Relaxed structures from a DFT study of gaseous LaCl3(NH3); name: amminetrichlorolanthanum

They can include metastable forms and fragments. An ion may have rearranged or come apart. Learned potentials proposed many of the starting structures.

The neutral form of LaCl3(NH3) (3 Cl, 3 H, 1 La and 1 N atoms, singlet), relaxed in ωB97X-D3(BJ):
8
pbc="F F F"
La 0.618 -1.07 -0.761
Cl 2.986 -0.203 -0.041
Cl -0.519 -0.113 -2.923
Cl -0.635 -2.824 0.734
N -0.495 0.851 0.605
H 0.204 1.474 1
H -1.049 0.479 1.371
H -1.109 1.406 0.016

The cation of LaCl3(NH3) (3 Cl, 3 H, 1 La and 1 N atoms, charge +1, doublet), relaxed in ωB97X-D3(BJ):
8
pbc="F F F"
La 0.501 -1.174 0.262
Cl 2.996 -0.794 0.387
Cl -0.338 -0.877 -2.268
Cl -0.698 -3.188 -1.124
N -0.515 1.226 0.671
H -1.049 1.504 -0.153
H 0.233 1.914 0.758
H -1.13 1.389 1.466

The anion of LaCl3(NH3) (3 Cl, 3 H, 1 La and 1 N atoms, charge -1, doublet), relaxed in ωB97X-D3(BJ):
8
pbc="F F F"
La -0.157 -1.329 0.151
Cl 2.361 -0.626 0.836
Cl -1.059 -0.584 -2.285
Cl -0.363 -4.005 0.35
N -0.209 1.388 0.246
H 0.762 1.672 0.322
H -0.737 1.779 1.016
H -0.599 1.705 -0.634

The neutral form of LaCl2(NH3) (2 Cl, 3 H, 1 La and 1 N atoms, doublet), relaxed in ωB97X-D3(BJ):
7
pbc="F F F"
La 0.158 1.041 0.928
Cl -1.074 3.257 0.272
Cl 2.31 0.668 2.373
N -0.299 -1.017 -0.725
H 0.554 -1.529 -0.937
H -0.944 -1.678 -0.296
H -0.705 -0.741 -1.615

The cation of LaCl2(NH3) (2 Cl, 3 H, 1 La and 1 N atoms, charge +1, singlet), relaxed in ωB97X-D3(BJ):
7
pbc="F F F"
La -0.477 0.905 1.362
Cl -1.031 2.61 -0.41
Cl 2.001 0.85 1.828
N -0.19 -0.917 -0.466
H 0.796 -1.178 -0.49
H -0.713 -1.791 -0.458
H -0.386 -0.479 -1.366

The anion of LaCl2(NH3) (2 Cl, 3 H, 1 La and 1 N atoms, charge -1, singlet), relaxed in ωB97X-D3(BJ):
7
pbc="F F F"
La 0.963 0.414 0.972
Cl -1.188 1.975 0.626
Cl 2.773 1.121 2.813
N -0.469 -0.793 -0.923
H -0.133 -1.669 -1.304
H -1.39 -0.936 -0.509
H -0.555 -0.111 -1.675
